Relaxed point defects in Fe3Al4 (C2/m)

Each is one defect in a periodic cell, named by the atoms that it adds and removes. Nearby atoms may have rearranged, and its site needn't be the most stable one. Unless it was free, the lattice is the bulk crystal's, which may come from another functional.

One Fe vacancy (Al72Fe53, net moment 2.5 μB), relaxed in r2SCAN:
125
Lattice="4.3968 0 -14.7468 -14.5507 0 14.7223 -19.6277 11.3253 14.7101" pbc="T T T"
Fe 4.391 0 -14.738
Al 2.493 0 -9.941
Fe -1.145 2.346 -8.48
Al -0.476 0 -8.131
Fe 2.176 0 -7.376
Al -2.073 1.524 -6.283
Fe -4.556 2.234 -6.259
Fe -3.666 0 -5.179
Fe -5.879 3.768 -4.77
Fe -0.814 0 -4.748
Al -5.361 1.367 -4.031
Al -2.585 1.365 -3.381
Al -7.657 2.413 -3.386
Al -7.666 5.147 -3.388
Fe -7.161 0 -2.654
Al 0.295 0 -2.568
Al -4.769 3.77 -2.587
Al -9.846 7.555 -2.599
Fe -4.293 0 -2.243
Fe -9.368 3.771 -2.245
Fe -8.484 1.531 -1.18
Fe -3.402 2.243 -1.165
Fe -8.481 6.018 -1.177
Al -5.884 1.517 -1.125
Al -10.963 5.296 -1.142
Al -2.493 0 -0.615
Al -7.568 3.771 -0.615
Al -12.645 7.555 -0.627
Fe -5.08 3.778 -0.011
Fe -10.157 7.548 -0.023
Al -7.657 0 0.57
Fe -11.849 1.528 1.134
Al -4.281 1.523 1.108
Al -9.355 2.245 1.095
Al -9.352 5.286 1.09
Fe -11.833 6.018 1.127
Al -14.432 9.08 1.083
Fe -6.755 2.237 1.156
Fe -5.872 0 2.22
Fe -10.948 3.766 2.201
Al -10.505 0 2.562
Fe -8.072 3.765 2.604
Fe -13.149 7.56 2.592
Fe -3.048 0 2.65
Al -12.682 2.412 3.336
Al -12.63 5.154 3.347
Al -7.559 1.323 3.39
Al -9.861 2.388 3.98
Al -9.855 5.123 3.987
Al -14.932 6.202 3.975
Al -14.938 8.937 3.968
Al -4.874 1.364 4.053
Fe -9.371 0 4.741
Fe -14.429 3.794 4.714
Al -6.949 3.738 4.786
Al -12.026 7.587 4.774
Fe -11.565 3.761 5.124
Fe -16.642 7.565 5.111
Fe -10.672 1.533 6.196
Al -7.97 1.456 6.19
Al -13.177 2.229 6.204
Fe -15.746 5.309 6.186
Al -13.15 5.305 6.229
Al -18.227 6.021 6.217
Fe -10.669 6.017 6.198
Al -18.254 9.096 6.192
Fe -15.749 9.792 6.183
Al -9.747 3.768 6.735
Al -14.824 7.557 6.723
Fe -17.419 3.774 7.336
Al -9.843 0 7.92
Al -14.93 3.797 7.992
Al -20.007 7.528 7.98
Fe -14.069 1.486 8.44
Al -16.624 6.04 8.445
Al -16.645 9.073 8.441
Al -21.701 9.802 8.427
Fe -19.146 9.84 8.428
Al -11.568 2.253 8.453
Fe -19.104 5.297 8.485
Al -11.547 5.285 8.457
Fe -14.027 6.028 8.497
Fe -13.126 3.785 9.585
Fe -18.203 7.541 9.573
Al -12.699 0 9.919
Al -17.743 3.767 9.904
Al -22.82 7.559 9.892
Fe -15.353 7.557 9.965
Al -14.826 2.398 10.697
Al -14.834 5.141 10.714
Al -19.911 6.184 10.701
Al -19.903 8.927 10.685
Al -24.989 9.959 10.679
Al -17.139 6.178 11.347
Al -17.13 8.912 11.348
Al -22.212 9.96 11.329
Fe -16.628 3.774 12.088
Fe -21.705 7.552 12.075
Fe -18.841 7.555 12.49
Fe -23.03 9.082 13.545
Al -15.362 2.255 13.614
Fe -17.955 5.307 13.557
Al -20.437 6.029 13.593
Al -20.439 9.07 13.601
Al -25.512 9.808 13.585
Fe -17.957 9.794 13.555
Al -17.147 3.776 15.324
Al -22.224 7.549 15.311
Al -18.826 6.039 15.824
Al -23.908 9.802 15.818
Fe -21.307 5.307 15.862
Fe -26.383 9.088 15.867
Fe -21.323 9.798 15.868
Fe -20.422 7.56 16.936
Al -19.93 3.787 17.279
Al -25.007 7.538 17.267
Al -22.104 6.171 18.082
Al -22.156 8.914 18.07
Al -27.187 10.002 18.1
Al -24.502 9.961 18.763
Fe -23.903 7.531 19.448
Al -27.598 9.869 20.9
Fe -25.169 8.98 20.977
Fe -26.893 7.552 22.07
Fe -28.58 9.091 23.198

One Al vacancy (Al71Fe54, net moment 1.1 μB), relaxed in r2SCAN:
125
Lattice="4.3968 0 -14.7468 -14.5507 0 14.7223 -19.6277 11.3253 14.7101" pbc="T T T"
Al 2.567 0 -9.95
Fe -1.187 2.237 -8.541
Al -0.295 0 -7.968
Al -2.067 1.517 -6.264
Fe -4.546 2.243 -6.224
Fe -3.656 0 -5.143
Fe -5.869 3.772 -4.754
Fe -0.792 0 -4.742
Al -5.36 1.365 -4.002
Al -2.585 1.368 -3.355
Al -7.664 2.404 -3.375
Al -7.664 5.144 -3.384
Fe -7.145 0 -2.631
Al 0.328 0 -2.568
Al -4.757 3.756 -2.57
Al -9.834 7.569 -2.582
Fe -9.368 3.777 -2.254
Fe -4.28 0 -2.211
Fe -8.465 6.032 -1.166
Fe -8.454 1.51 -1.141
Al -5.887 1.482 -1.066
Fe -3.396 2.233 -1.125
Al -10.948 5.287 -1.131
Al -7.564 3.788 -0.663
Al -12.641 7.536 -0.675
Al -2.502 0 -0.559
Fe -10.122 0 -0.013
Fe -7.578 0 0.633
Fe -11.824 1.533 1.143
Al -9.3 2.202 1.129
Fe -6.787 2.339 1.105
Al -9.345 5.296 1.099
Fe -11.826 6.025 1.13
Al -14.377 9.123 1.117
Al -4.372 1.446 1.177
Fe -10.924 3.747 2.207
Al -10.425 0 2.555
Fe -2.958 0 2.619
Fe -8.071 3.795 2.62
Fe -13.148 7.53 2.608
Al -7.489 1.331 3.257
Al -12.634 5.125 3.343
Al -12.638 2.386 3.359
Al -4.799 1.328 3.959
Al -9.809 2.411 4.002
Al -9.861 5.149 3.985
Al -14.938 6.175 3.973
Al -14.886 8.914 3.99
Fe -9.3 0 4.721
Fe -14.423 3.767 4.732
Al -6.957 3.772 4.793
Al -12.034 7.553 4.781
Fe -6.483 0 5.124
Fe -11.548 3.766 5.131
Fe -16.625 7.559 5.119
Fe -10.648 1.531 6.204
Al -8.06 1.526 6.247
Al -13.142 2.242 6.234
Fe -15.741 5.307 6.191
Al -13.143 5.29 6.239
Al -18.22 6.035 6.227
Fe -10.664 6.018 6.203
Al -18.219 9.083 6.222
Fe -15.725 9.794 6.191
Al -14.823 7.547 6.744
Al -9.746 3.777 6.756
Fe -12.339 0 7.348
Fe -17.415 3.777 7.342
Al -14.928 3.772 7.946
Al -20.005 7.553 7.933
Al -9.848 0 7.97
Al -21.694 9.807 8.446
Fe -14.019 1.529 8.509
Al -11.536 2.256 8.467
Fe -19.093 5.307 8.497
Al -11.534 5.295 8.473
Al -16.611 6.03 8.461
Fe -14.016 6.017 8.509
Al -16.613 9.069 8.455
Fe -19.096 9.795 8.496
Fe -13.133 3.774 9.577
Fe -18.21 7.551 9.564
Al -12.651 0 9.927
Al -17.732 3.772 9.919
Al -22.809 7.553 9.907
Fe -15.343 7.553 9.98
Al -14.841 2.411 10.718
Al -14.832 5.148 10.722
Al -19.909 6.177 10.71
Al -19.918 8.914 10.706
Al -24.988 9.959 10.709
Al -17.138 6.181 11.351
Al -17.137 8.92 11.359
Al -22.213 9.957 11.355
Fe -16.622 3.77 12.099
Fe -21.699 7.554 12.086
Fe -18.842 7.548 12.48
Al -15.338 2.27 13.639
Fe -17.939 5.293 13.568
Al -20.421 6.037 13.604
Fe -23.024 9.092 13.585
Al -20.415 9.055 13.627
Al -25.515 9.843 13.644
Fe -17.928 9.815 13.594
Fe -19.623 3.773 14.716
Fe -24.7 7.552 14.704
Al -22.226 7.556 15.341
Al -17.149 3.768 15.353
Al -18.819 6.029 15.833
Fe -26.415 8.986 15.815
Fe -21.299 5.299 15.865
Fe -21.298 9.792 15.878
Al -24 9.879 15.887
Fe -20.398 7.578 16.942
Al -19.93 3.751 17.295
Al -25.007 7.574 17.283
Al -27.117 9.994 17.967
Al -22.108 6.2 18.078
Al -22.111 8.938 18.093
Al -24.427 9.996 18.669
Fe -23.897 7.558 19.466
Fe -25.212 9.087 20.915
Al -27.688 9.799 20.957
Fe -26.889 7.548 22.077
Fe -28.57 9.082 23.233
